Relaxed point defects in La2Hf2O7 (Fd-3m)

Each is one defect in a periodic cell, named by the atoms that it adds and removes. Nearby atoms may have rearranged, and its site needn't be the most stable one. Unless it was free, the lattice is the bulk crystal's, which may come from another functional.

One O vacancy (Hf16La16O55, charge +2), loosely relaxed in r2SCAN:
87
Lattice="0 10.7733 0 -10.7733 0 0 0 0 10.7733" pbc="T T T"
La -10.772 0.003 0
Hf -2.677 2.685 0.006
La -2.635 8.036 0.003
Hf -8.072 8.102 0.011
O -1.355 4.053 0.854
O -6.749 9.559 0.884
O -9.373 1.346 1.343
O -1.796 1.346 1.345
O -9.429 4.542 1.317
O -7.201 6.733 1.345
O -4.031 6.731 1.344
O -0.869 6.732 1.347
O -4.06 9.966 1.323
O -4.067 3.489 1.36
O -9.429 8.918 1.373
O -6.753 3.903 1.805
O -1.352 9.412 1.845
Hf -2.677 0.005 2.684
La -10.771 2.69 2.691
Hf -8.071 5.363 2.678
La -2.636 5.432 2.696
La -5.378 8.08 2.7
Hf -0.01 8.055 2.698
La -8.265 10.661 2.793
Hf -5.292 2.86 2.857
O -4.069 1.359 3.476
O -9.415 6.712 3.514
O -6.752 1.804 3.901
O -8.925 4.019 4.018
O -1.339 4.036 4.039
O -6.719 6.193 4.025
O -1.349 7.205 4.036
O -3.533 9.438 4.027
O -1.357 0.85 4.053
O -4.47 4.086 4.087
O -9.939 9.404 4.061
O -6.746 9.407 4.057
O -9.43 1.317 4.539
O -4.055 6.754 4.541
Hf -8.071 2.678 5.359
La -2.635 2.696 5.435
La -10.761 5.38 5.381
Hf -5.396 5.427 5.427
La -8.082 8.068 5.402
Hf -2.697 8.077 5.387
La -5.38 10.766 5.379
Hf -0.011 10.767 5.409
O -6.72 4.025 6.192
O -1.35 9.43 6.261
O -7.201 1.344 6.73
O -4.033 1.344 6.728
O -0.869 1.346 6.731
O -9.415 3.519 6.711
O -9.431 6.733 6.73
O -6.288 6.732 6.731
O -1.847 6.732 6.732
O -4.056 8.918 6.709
O -4.055 4.541 6.753
O -9.416 9.942 6.751
O -1.349 4.037 7.206
O -6.72 9.439 7.274
Hf -5.395 8.036 8.035
La -2.635 10.77 8.031
Hf -8.071 0.012 8.101
La -5.381 2.698 8.081
Hf -0.011 2.698 8.054
La -8.084 5.401 8.066
Hf -2.697 5.387 8.077
La -10.764 8.083 8.085
O -9.428 1.375 8.916
O -4.057 6.709 8.916
O -1.352 1.845 9.414
O -3.534 4.028 9.437
O -9.939 4.061 9.404
O -6.745 4.058 9.408
O -1.351 6.259 9.43
O -6.72 7.276 9.438
O -8.926 9.448 9.447
O -4.47 9.377 9.375
O -1.341 9.429 9.432
O -6.75 0.884 9.557
O -9.417 6.752 9.941
O -4.061 1.326 9.969
Hf -5.288 10.607 10.605
La -8.262 2.801 10.667
La -5.377 5.383 10.762
Hf -0.013 5.41 10.768

One O vacancy (Hf16La16O55, charge +1, atomic moments summing to 0.4 μB), relaxed in r2SCAN:
87
Lattice="0 10.7733 0 -10.7733 0 0 0 0 10.7733" pbc="T T T"
Hf -2.685 2.691 0
Hf -8.072 8.093 0.005
La -2.668 8.059 0.004
O -1.339 4.04 0.847
O -6.742 9.508 0.868
O -9.407 1.344 1.343
O -1.828 1.345 1.344
O -9.423 4.54 1.325
O -7.207 6.733 1.345
O -4.039 6.733 1.343
O -0.868 6.732 1.345
O -4.031 9.915 1.332
O -4.032 3.55 1.357
O -9.425 8.92 1.364
O -6.742 3.959 1.823
O -1.34 9.423 1.849
Hf -2.684 0.001 2.689
La -0.002 2.693 2.694
Hf -8.071 5.373 2.684
La -2.669 5.406 2.689
La -5.377 8.087 2.696
Hf -0.007 8.061 2.696
Hf -5.329 2.765 2.763
La -8.203 10.7 2.757
O -4.034 1.357 3.543
O -9.421 6.716 3.524
O -1.34 0.845 4.04
O -6.741 1.823 3.957
O -8.925 4.025 4.024
O -4.522 4.048 4.048
O -1.348 4.036 4.039
O -6.728 6.216 4.035
O -1.346 7.218 4.04
O -9.925 9.413 4.05
O -3.541 9.431 4.035
O -6.742 9.415 4.051
O -9.423 1.325 4.537
O -4.044 6.737 4.535
La -5.38 -0.001 5.375
Hf -8.072 2.685 5.37
La -2.671 2.686 5.406
La -10.77 5.379 5.381
Hf -5.391 5.402 5.403
La -8.074 8.069 5.397
Hf -2.695 8.076 5.388
Hf -0.006 10.768 5.401
O -6.729 4.034 6.217
O -1.347 9.425 6.249
O -7.208 1.344 6.731
O -4.041 1.344 6.729
O -0.867 1.345 6.731
O -9.421 3.528 6.715
O -4.045 4.535 6.736
O -9.432 6.732 6.729
O -6.256 6.733 6.731
O -1.845 6.731 6.732
O -4.045 8.925 6.726
O -9.421 9.932 6.745
O -1.347 4.039 7.218
O -6.729 9.429 7.253
Hf -8.072 0.005 8.092
La -2.669 0.004 8.057
La -5.383 2.692 8.087
Hf -0.007 2.696 8.06
La -8.076 5.397 8.068
Hf -2.696 5.387 8.076
La -10.771 8.083 8.084
Hf -5.39 8.061 8.06
O -9.425 1.365 8.917
O -4.045 6.726 8.922
O -1.338 1.85 9.425
O -3.543 4.035 9.43
O -9.924 4.05 9.413
O -6.742 4.051 9.416
O -1.347 6.247 9.425
O -6.728 7.251 9.429
O -8.927 9.44 9.439
O -4.52 9.415 9.415
O -1.348 9.429 9.429
O -6.744 0.869 9.507
O -4.031 1.333 9.91
O -9.421 6.747 9.931
La -8.202 2.761 10.703
Hf -5.327 10.7 10.698
La -0.003 0 10.77
La -5.38 5.379 10.771
Hf -0.007 5.402 10.768

One La vacancy (Hf16La15O56, charge -3), loosely relaxed in r2SCAN:
87
Lattice="0 10.7733 0 -10.7733 0 0 0 0 10.7733" pbc="T T T"
Hf -2.717 2.72 -0.001
La -2.573 8.204 0.098
O -6.73 9.427 0.85
O -1.347 4.045 0.853
O -6.194 1.343 1.335
O -4.072 3.625 1.343
O -9.432 4.58 1.339
O -7.149 6.702 1.344
O -0.85 6.734 1.345
O -4.012 6.758 1.337
O -4.04 9.925 1.344
O -9.372 1.398 1.399
O -2.076 1.463 1.459
O -9.311 8.692 1.458
O -6.735 4.038 1.889
O -1.458 9.314 2.078
La -0.091 2.575 2.572
La -8.199 10.671 2.571
Hf -2.718 0.002 2.715
Hf -5.408 2.687 2.686
Hf -8.085 5.366 2.686
La -2.698 5.386 2.702
Hf -10.771 8.054 2.718
La -5.384 8.075 2.698
O -4.07 1.347 3.625
O -9.425 6.702 3.626
O -1.347 0.855 4.042
O -6.737 1.886 4.032
O -8.888 4.037 4.034
O -4.523 4.045 4.042
O -1.333 4.016 4.012
O -6.727 6.251 4.042
O -9.921 9.427 4.04
O -6.759 9.431 4.011
O -1.346 7.15 4.068
O -3.621 9.428 4.069
O -4.043 6.729 4.521
O -9.432 1.342 4.576
Hf -10.771 0.001 5.384
Hf -8.083 2.688 5.361
La -2.7 2.706 5.38
Hf -5.385 5.387 5.385
La 0.001 5.39 5.385
La -8.071 8.073 5.385
Hf -2.686 8.086 5.407
La -5.387 10.768 5.379
O -6.727 4.045 6.248
O -1.34 9.437 6.19
O -7.146 1.347 6.698
O -0.85 1.35 6.727
O -9.424 3.627 6.699
O -4.042 4.525 6.727
O -6.25 6.729 6.727
O -1.882 6.74 6.735
O -4.036 8.888 6.732
O -9.424 9.923 6.726
O -4.014 1.34 6.753
O -9.429 6.756 6.758
O -1.343 4.075 7.143
O -6.699 9.428 7.142
Hf -10.771 2.721 8.052
La -5.389 2.705 8.07
La -8.067 5.384 8.079
Hf -2.685 5.41 8.082
Hf -5.362 8.088 8.082
Hf -8.052 10.772 8.05
La -2.564 0.107 8.201
La -10.672 8.201 8.193
O -9.311 1.461 8.689
O -4.034 6.739 8.88
O -1.458 2.084 9.311
O -8.692 9.314 9.31
O -6.73 0.852 9.422
O -9.923 4.043 9.424
O -6.756 4.012 9.439
O -3.62 4.075 9.427
O -1.339 6.198 9.432
O -6.699 7.152 9.424
O -4.577 9.434 9.43
O -1.397 9.373 9.369
O -4.04 1.35 9.916
O -9.426 6.733 9.916
La -8.201 2.571 10.671
Hf -5.384 0.001 10.77
Hf -10.772 5.388 10.772
La -5.387 5.39 10.769
Hf -8.053 8.054 10.769

One La vacancy (Hf16La15O56, charge -2, atomic moments summing to 0.9 μB), loosely relaxed in r2SCAN:
87
Lattice="0 10.7733 0 -10.7733 0 0 0 0 10.7733" pbc="T T T"
La -5.394 5.385 0.003
La -2.583 8.189 0.074
O -1.346 4.04 0.849
O -6.733 9.427 0.848
O -6.194 1.343 1.337
O -4.071 3.611 1.346
O -9.432 4.577 1.339
O -7.165 6.702 1.346
O -0.85 6.737 1.346
O -4.019 6.756 1.33
O -4.036 9.922 1.345
O -9.37 1.401 1.402
O -2.071 1.454 1.45
O -9.319 8.7 1.45
O -6.738 4.035 1.891
O -1.444 9.329 2.062
La -0.073 2.59 2.593
La -8.18 10.696 2.591
Hf -2.729 0.001 2.729
Hf -5.412 2.684 2.693
Hf -8.09 5.361 2.694
La -2.704 5.387 2.702
Hf 0.001 8.044 2.73
La -5.389 8.07 2.703
O -4.069 1.345 3.618
O -9.428 6.704 3.618
O -1.347 0.853 4.038
O -6.74 1.878 4.032
O -8.896 4.033 4.033
O -4.524 4.043 4.042
O -1.336 4.022 4.011
O -6.73 6.248 4.043
O -9.919 9.426 4.037
O -6.752 9.436 4.017
O -1.35 7.159 4.063
O -3.614 9.423 4.064
O -4.041 6.731 4.522
O -9.431 1.341 4.575
Hf -10.771 0.001 5.384
La -5.383 0.002 5.382
Hf -8.083 2.689 5.358
La -2.698 2.71 5.379
Hf -5.385 5.388 5.384
La 0 5.386 5.381
La -8.065 8.07 5.385
Hf -2.687 8.085 5.41
O -6.728 4.044 6.245
O -1.338 9.435 6.191
O -7.154 1.352 6.703
O -0.85 1.35 6.73
O -9.419 3.618 6.704
O -4.04 4.526 6.726
O -6.247 6.732 6.727
O -1.874 6.742 6.736
O -4.031 8.897 6.734
O -9.421 9.922 6.729
O -4.017 1.345 6.755
O -9.431 6.751 6.753
O -1.341 4.074 7.151
O -6.698 9.432 7.15
Hf -8.04 0.003 8.037
Hf -10.769 2.732 8.037
La -5.394 2.712 8.071
La -8.064 5.383 8.07
Hf -2.682 5.415 8.075
Hf -5.357 8.091 8.075
La -2.58 0.078 8.181
La -10.695 8.186 8.174
O -9.325 1.447 8.705
O -4.035 6.737 8.883
O -1.452 2.077 9.317
O -8.697 9.321 9.317
O -6.733 0.853 9.422
O -9.921 4.039 9.422
O -6.756 4.02 9.443
O -3.609 4.075 9.425
O -1.339 6.199 9.43
O -6.699 7.165 9.423
O -4.575 9.433 9.43
O -1.395 9.373 9.368
O -4.036 1.348 9.918
O -9.425 6.736 9.917
La -8.185 2.587 10.692
Hf -5.384 0.001 10.77
Hf -2.727 2.731 10.771
Hf -10.772 5.388 10.771
Hf -8.043 8.045 10.77

One Hf vacancy (Hf15La16O56, charge -4), loosely relaxed in r2SCAN:
87
Lattice="0 10.7733 0 -10.7733 0 0 0 0 10.7733" pbc="T T T"
La -10.772 0.002 -0.001
Hf -5.385 0 0
La -8.062 2.712 0.013
Hf -2.695 2.695 0
La -5.385 5.387 0
Hf 0.001 5.386 0.001
Hf -8.077 8.077 0
O -1.324 4.016 0.845
O -6.756 9.448 0.845
O -9.424 1.346 1.344
O -4.084 3.508 1.269
O -7.264 6.69 1.271
O -4.043 6.728 1.295
O -0.844 6.756 1.325
O -4.015 9.928 1.324
O -6.235 1.355 1.354
O -1.812 1.354 1.354
O -9.418 4.538 1.354
O -9.418 8.96 1.355
O -1.354 9.417 1.814
O -6.699 4.073 1.905
La -8.062 0.014 2.709
Hf -2.695 0 2.695
La -10.755 2.709 2.708
Hf -5.334 2.738 2.738
Hf -8.034 5.438 2.737
Hf -10.772 8.077 2.696
La -2.777 5.382 2.783
La -5.388 7.995 2.784
O -4.085 1.269 3.504
O -9.503 6.688 3.506
O -4.207 3.91 3.909
O -6.862 6.565 3.911
O -1.324 0.845 4.017
O -1.286 4.041 4.045
O -9.928 9.449 4.016
O -6.73 9.486 4.044
O -6.699 1.904 4.073
O -8.868 4.074 4.074
O -1.268 7.266 4.085
O -3.506 9.504 4.085
O -3.907 6.863 4.207
O -9.418 1.355 4.533
Hf -2.736 8.036 5.335
Hf -10.772 0 5.387
La -5.385 0.001 5.386
Hf -8.035 2.737 5.439
La -2.782 2.782 5.384
La 0 5.387 5.388
La -7.989 7.994 5.383
O -1.354 9.42 6.239
O -6.863 3.911 6.564
O -7.265 1.269 6.689
O -4.04 1.289 6.73
O -9.503 3.507 6.687
O -9.48 6.732 6.73
O -1.904 6.698 6.699
O -4.074 8.868 6.699
O -0.845 1.326 6.755
O -9.447 9.928 6.756
O -3.909 4.206 6.863
O -6.566 6.865 6.863
O -1.268 4.086 7.268
O -6.686 9.504 7.269
La -5.389 2.781 7.99
Hf -2.738 5.334 8.036
La -7.987 5.383 7.995
Hf -5.437 8.035 8.036
Hf -8.077 0 8.078
Hf -10.772 2.695 8.078
La -0.017 8.065 8.064
La -2.706 10.756 8.065
O -4.073 6.7 8.869
O -9.417 1.355 8.96
O -6.756 0.845 9.45
O -1.355 1.814 9.418
O -9.928 4.017 9.448
O -1.354 6.235 9.42
O -8.96 9.418 9.419
O -4.537 9.418 9.419
O -1.347 9.425 9.434
O -6.727 4.042 9.486
O -3.508 4.084 9.504
O -6.688 7.265 9.504
O -4.016 1.325 9.927
O -9.448 6.756 9.927
La -2.712 8.058 10.761

One Hf vacancy (Hf15La16O56, charge -3, atomic moments summing to 0.9 μB), relaxed in r2SCAN:
87
Lattice="0 10.7733 0 -10.7733 0 0 0 0 10.7733" pbc="T T T"
La -10.772 0 0.001
Hf -5.385 0 0
La -8.073 2.701 0.004
Hf -2.69 2.691 0
La -5.387 5.387 -0.001
Hf 0.001 5.387 0.001
Hf -8.081 8.082 0
O -1.324 4.018 0.843
O -6.754 9.448 0.843
O -9.426 1.346 1.344
O -4.073 3.512 1.282
O -7.26 6.698 1.281
O -4.04 6.733 1.287
O -0.842 6.755 1.325
O -4.017 9.93 1.324
O -6.231 1.357 1.357
O -1.812 1.353 1.353
O -9.415 4.541 1.356
O -9.419 8.96 1.354
O -1.352 9.42 1.814
O -6.698 4.074 1.906
La -8.072 0.004 2.7
Hf -2.69 0 2.69
La -10.765 2.701 2.701
Hf -5.346 2.728 2.728
Hf -8.043 5.427 2.729
Hf -10.772 8.082 2.691
La -2.756 5.388 2.759
La -5.387 8.014 2.76
O -4.075 1.28 3.506
O -9.493 6.696 3.507
O -4.202 3.915 3.915
O -6.857 6.57 3.915
O -1.325 0.842 4.019
O -1.285 4.038 4.042
O -9.93 9.448 4.019
O -6.733 9.487 4.042
O -6.697 1.907 4.075
O -8.865 4.075 4.075
O -1.279 7.263 4.077
O -3.51 9.493 4.076
O -3.913 6.858 4.202
O -9.416 1.356 4.536
Hf -2.727 8.046 5.346
Hf -10.772 0 5.387
Hf -8.044 2.728 5.428
La -2.756 2.756 5.387
La 0 5.386 5.387
La -8.013 8.015 5.386
La -5.386 10.772 5.386
O -1.355 9.417 6.238
O -6.857 3.915 6.571
O -7.261 1.28 6.698
O -4.039 1.286 6.731
O -9.492 3.511 6.697
O -9.486 6.734 6.731
O -1.906 6.698 6.698
O -4.074 8.866 6.698
O -0.842 1.326 6.754
O -9.447 9.93 6.754
O -3.914 4.202 6.857
O -6.57 6.859 6.858
O -1.278 4.077 7.267
O -6.695 9.495 7.268
La -5.387 2.758 8.014
Hf -2.728 5.346 8.045
La -8.012 5.387 8.015
Hf -5.427 8.044 8.044
Hf -8.081 0 8.083
Hf -10.772 2.691 8.083
La -0.005 8.073 8.074
La -2.7 10.768 8.073
O -4.074 6.698 8.867
O -9.42 1.353 8.96
O -6.755 0.843 9.45
O -1.352 1.813 9.42
O -9.93 4.018 9.449
O -1.357 6.231 9.418
O -8.959 9.42 9.42
O -4.54 9.416 9.417
O -1.345 9.428 9.43
O -6.732 4.039 9.487
O -3.511 4.074 9.492
O -6.697 7.261 9.493
O -4.017 1.324 9.931
O -9.448 6.755 9.93
La -2.7 8.073 10.769

One interstitial O atom (Hf16La16O57, charge -2), loosely relaxed in r2SCAN:
89
Lattice="0 10.7733 0 -10.7733 0 0 0 0 10.7733" pbc="T T T"
Hf -5.376 0.035 0.004
Hf -2.696 2.716 0.004
Hf -10.737 5.396 0.005
Hf -8.056 8.076 0.002
O -1.332 4.058 0.843
O -6.715 9.441 0.842
O -9.416 1.356 1.323
O -1.838 1.353 1.32
O -4.018 6.754 1.325
O -0.827 6.759 1.32
O -9.42 8.934 1.319
O -4.012 9.945 1.318
O -6.216 1.386 1.354
O -4.049 3.555 1.355
O -9.387 4.556 1.353
O -7.218 6.724 1.354
O -6.717 4.055 1.543
O -1.329 9.443 1.85
La -8.051 0.018 2.688
Hf -2.697 0.037 2.682
La -10.754 2.719 2.692
La -2.681 5.388 2.69
Hf -10.736 8.075 2.683
La -5.384 8.092 2.69
Hf -5.473 2.81 2.776
Hf -7.962 5.302 2.776
O -4.049 1.386 3.514
O -9.387 6.723 3.514
O -1.33 0.87 4.024
O -6.718 1.578 4.024
O -9.194 4.055 4.025
O -6.715 4.058 4.023
O -4.239 4.054 4.025
O -1.331 4.057 4.025
O -6.717 6.534 4.023
O -1.33 7.243 4.023
O -9.901 9.442 4.023
O -6.716 9.442 4.024
O -3.53 9.442 4.022
O -9.387 1.385 4.52
O -4.047 6.725 4.523
Hf -7.961 2.811 5.267
Hf -5.47 5.303 5.269
Hf -10.736 0.036 5.364
La -5.382 0.018 5.356
La -2.679 2.723 5.359
La -10.755 5.39 5.359
La -8.049 8.094 5.359
Hf -2.695 8.077 5.363
O -1.33 9.443 6.204
O -6.717 4.055 6.499
O -7.214 1.385 6.693
O -4.017 1.356 6.719
O -0.823 1.352 6.727
O -9.386 3.557 6.693
O -4.048 4.557 6.693
O -6.214 6.725 6.693
O -9.417 6.756 6.718
O -1.839 6.759 6.727
O -4.013 8.934 6.726
O -9.419 9.948 6.725
O -1.331 4.056 7.209
O -6.716 9.442 7.209
Hf -8.056 0.036 8.042
Hf -10.736 2.716 8.042
Hf -2.698 5.395 8.043
Hf -5.376 8.076 8.043
La -2.681 0.021 8.061
La -5.384 2.718 8.058
La -8.054 5.391 8.056
La -10.756 8.087 8.059
O -9.419 1.352 8.897
O -4.013 6.759 8.901
O -6.716 0.871 9.41
O -1.329 1.883 9.41
O -9.901 4.056 9.41
O -6.716 4.057 9.409
O -3.531 4.058 9.412
O -1.329 6.234 9.409
O -6.715 7.242 9.411
O -8.89 9.444 9.411
O -4.537 9.443 9.409
O -1.329 9.443 9.412
O -4.014 1.354 9.916
O -9.42 6.759 9.916
La -10.75 0.019 10.759
La -8.053 2.722 10.76
La -5.382 5.392 10.76
La -2.68 8.094 10.764

One interstitial La atom (Hf16La17O56, charge +3), loosely relaxed in r2SCAN:
89
Lattice="0 10.7733 0 -10.7733 0 0 0 0 10.7733" pbc="T T T"
Hf -2.731 2.749 0.037
Hf -8.023 8.041 0.037
La -8.047 2.727 0.099
O -1.381 4.151 0.782
O -6.623 9.392 0.785
O -3.931 6.843 1.243
O -6.288 1.269 1.336
O -9.503 4.484 1.336
O -0.679 6.807 1.27
O -3.965 10.092 1.271
O -9.42 1.35 1.367
O -1.83 1.447 1.384
O -4.143 3.578 1.449
O -7.194 6.629 1.449
O -9.327 8.942 1.384
O -1.294 9.479 1.776
O -6.902 3.87 2.116
La -2.207 5.575 2.504
La -5.199 8.567 2.509
La -5.313 5.46 2.624
Hf -2.586 0.048 2.682
Hf -10.724 8.185 2.683
Hf -5.445 2.404 2.753
La -0.022 2.612 2.767
Hf -8.368 5.327 2.752
La -8.158 10.745 2.764
O -4.03 1.267 3.594
O -9.505 6.742 3.593
O -1.381 7.297 3.93
O -3.474 9.392 3.93
O -1.397 4.059 4.018
O -6.715 9.375 4.023
O -1.323 0.875 4.053
O -6.783 1.688 4.09
O -9.083 3.989 4.09
O -9.897 9.449 4.053
O -4.804 3.87 4.211
O -6.904 5.966 4.211
O -4.144 6.629 4.511
O -9.446 1.325 4.568
Hf -2.729 8.042 5.331
Hf -8.115 2.656 5.42
La -2.794 2.728 5.351
La -8.048 7.977 5.353
Hf -0.019 10.753 5.429
La -0.028 5.312 5.464
La -5.462 10.747 5.465
Hf -5.448 5.324 5.678
O -1.38 9.394 6.189
O -6.785 3.986 6.392
O -1.831 6.692 6.633
O -4.079 8.943 6.633
O -4.063 1.351 6.724
O -9.424 6.708 6.726
O -7.268 1.324 6.751
O -0.87 1.31 6.767
O -9.448 3.505 6.751
O -4.031 4.482 6.813
O -6.289 6.741 6.813
O -9.462 9.901 6.768
O -1.323 4.026 7.206
O -6.746 9.449 7.206
La -2.639 0.054 8.024
Hf -2.588 5.396 8.032
La -10.721 8.133 8.026
Hf -5.376 8.185 8.032
La -5.462 2.611 8.104
Hf -0.02 2.649 8.099
La -8.16 5.308 8.105
Hf -8.123 10.752 8.099
O -3.965 6.808 8.764
O -9.464 1.309 8.946
O -6.748 0.874 9.404
O -9.898 4.025 9.403
O -1.294 6.3 9.375
O -4.472 9.478 9.375
O -1.278 9.496 9.355
O -1.381 1.892 9.459
O -6.711 4.06 9.477
O -3.477 4.15 9.462
O -6.622 7.298 9.462
O -8.881 9.392 9.459
O -4.079 1.447 9.907
O -9.326 6.694 9.905
La -5.2 5.575 10.289
Hf -5.377 0.048 10.666
La -10.72 0.054 10.717
Hf -10.723 5.396 10.666
La -2.582 8.19 10.663

One interstitial La atom (Hf16La17O56, charge +2, atomic moments summing to 0.7 μB), loosely relaxed in r2SCAN:
89
Lattice="0 10.7733 0 -10.7733 0 0 0 0 10.7733" pbc="T T T"
Hf -2.721 2.742 0.032
Hf -8.029 8.05 0.033
La -8.04 2.735 0.099
O -1.363 4.133 0.768
O -6.641 9.411 0.772
O -3.934 6.834 1.217
O -6.273 1.277 1.333
O -9.498 4.5 1.334
O -0.689 6.821 1.257
O -3.95 10.084 1.256
O -9.416 1.355 1.367
O -1.822 1.434 1.377
O -4.102 3.537 1.433
O -7.236 6.669 1.437
O -9.34 8.95 1.377
O -1.291 9.482 1.79
O -6.954 3.821 2.11
La -2.26 5.544 2.501
La -5.225 8.51 2.504
La -5.335 5.435 2.608
Hf -2.601 0.045 2.684
Hf -5.438 2.436 2.749
Hf -8.34 5.335 2.749
Hf -10.729 8.172 2.685
La -0.024 2.617 2.763
La -8.151 10.745 2.759
O -4.029 1.276 3.596
O -9.5 6.743 3.598
O -1.382 7.293 3.933
O -3.477 9.394 3.936
O -1.324 0.872 4.049
O -1.396 4.038 4.035
O -9.901 9.449 4.048
O -6.736 9.376 4.038
O -6.779 1.686 4.089
O -9.086 3.993 4.09
O -4.79 3.857 4.259
O -6.916 5.982 4.257
O -9.444 1.328 4.565
O -4.139 6.635 4.552
Hf -2.736 8.037 5.323
Hf -8.112 2.658 5.414
La -2.796 2.733 5.354
La -0.029 5.32 5.449
La -8.041 7.977 5.355
La -5.452 10.745 5.446
Hf -0.021 10.75 5.42
Hf -5.439 5.334 5.683
O -1.378 9.396 6.191
O -6.785 3.987 6.399
O -1.824 6.696 6.635
O -4.076 8.949 6.636
O -7.269 1.327 6.748
O -4.068 1.345 6.727
O -9.445 3.503 6.747
O -9.426 6.701 6.729
O -0.866 1.309 6.765
O -4.035 4.482 6.835
O -6.291 6.738 6.835
O -9.464 9.907 6.766
O -1.32 4.028 7.206
O -6.744 9.452 7.206
La -2.645 0.048 8.023
Hf -2.58 5.399 8.033
La -10.725 8.126 8.022
Hf -5.374 8.193 8.034
La -5.467 2.607 8.101
Hf -0.017 2.651 8.094
La -8.161 5.302 8.105
Hf -8.121 10.755 8.094
O -3.959 6.814 8.752
O -9.458 1.314 8.941
O -6.744 0.873 9.402
O -1.37 1.875 9.45
O -9.9 4.028 9.401
O -1.286 6.3 9.367
O -4.474 9.487 9.368
O -1.275 9.496 9.356
O -6.7 4.068 9.484
O -3.465 4.154 9.466
O -6.617 7.308 9.468
O -8.896 9.403 9.451
O -4.074 1.444 9.892
O -9.329 6.699 9.891
La -5.176 5.597 10.282
Hf -5.371 0.048 10.675
La -10.714 0.061 10.72
Hf -10.724 5.402 10.673
La -2.577 8.202 10.717

One interstitial Hf atom (Hf17La16O56, charge +4), loosely relaxed in r2SCAN:
89
Lattice="0 10.7733 0 -10.7733 0 0 0 0 10.7733" pbc="T T T"
Hf -0.009 5.384 0.041
O -6.738 9.411 0.806
O -1.516 3.91 1.093
O -9.443 1.345 1.325
O -6.334 1.318 1.307
O -2.1 1.337 1.318
O -4.089 3.286 1.284
O -4.036 6.715 1.324
O -7.213 6.755 1.319
O -9.396 8.951 1.318
O -4.058 9.835 1.308
O -9.45 4.573 1.416
O -0.806 6.733 1.407
O -6.769 4.063 1.78
O -1.309 9.415 1.786
Hf -5.646 2.656 2.642
La -5.453 8.065 2.617
Hf -2.72 10.54 2.649
La -8.091 10.7 2.621
Hf -2.713 2.735 2.658
Hf -8.045 5.471 2.683
Hf -10.683 8.13 2.683
La -10.358 2.824 2.818
La -2.537 5.836 2.819
O -4.057 1.336 3.263
O -9.382 6.779 3.574
O -1.466 1.062 3.916
O -4.294 3.911 3.865
O -1.464 3.93 3.905
O -6.636 6.21 3.982
O -6.732 9.419 4.016
O -9.932 9.524 3.987
O -6.763 1.798 4.052
O -8.826 4.104 4.091
O -1.278 7.357 4.089
O -3.583 9.409 4.055
O -9.44 1.429 4.568
O -3.958 6.726 4.564
Hf -0.025 0.067 5.345
Hf -5.32 5.369 5.348
La -10.749 5.407 5.42
La -8.062 8.113 5.383
La -5.398 10.756 5.377
Hf -8.039 2.699 5.459
Hf -2.685 8.127 5.457
La -2.539 2.828 5.784
O -6.634 4.003 6.196
O -1.378 9.519 6.213
O -7.211 1.337 6.744
O -4.039 1.343 6.7
O -0.807 1.423 6.71
O -3.954 4.571 6.693
O -9.431 6.722 6.693
O -6.179 6.692 6.68
O -4.047 8.952 6.746
O -9.462 9.969 6.682
O -9.379 3.6 6.764
O -1.789 6.777 6.756
O -6.76 9.395 7.175
O -1.275 4.104 7.313
La -5.463 2.64 8.049
Hf -5.414 8.066 8.049
Hf -8.09 10.741 8.048
Hf -10.684 2.701 8.104
La -8.038 5.422 8.07
Hf -2.684 5.47 8.096
La -10.739 8.12 8.057
La -2.741 10.697 8.056
O -9.395 1.338 8.923
O -4.045 6.759 8.92
O -6.739 0.821 9.398
O -1.315 1.798 9.385
O -6.738 4.044 9.406
O -3.585 4.062 9.373
O -6.764 7.201 9.374
O -8.959 9.395 9.38
O -4.56 9.412 9.4
O -1.34 9.414 9.405
O -9.958 3.997 9.517
O -1.391 6.202 9.51
O -4.059 1.318 9.811
O -9.461 6.695 9.959
Hf -2.723 2.659 10.502
La -8.106 2.646 10.674
Hf -8.089 8.065 10.727
La -2.742 8.062 10.679
Hf -5.406 10.747 10.736
La -5.387 5.377 10.759
La -10.769 10.761 10.751
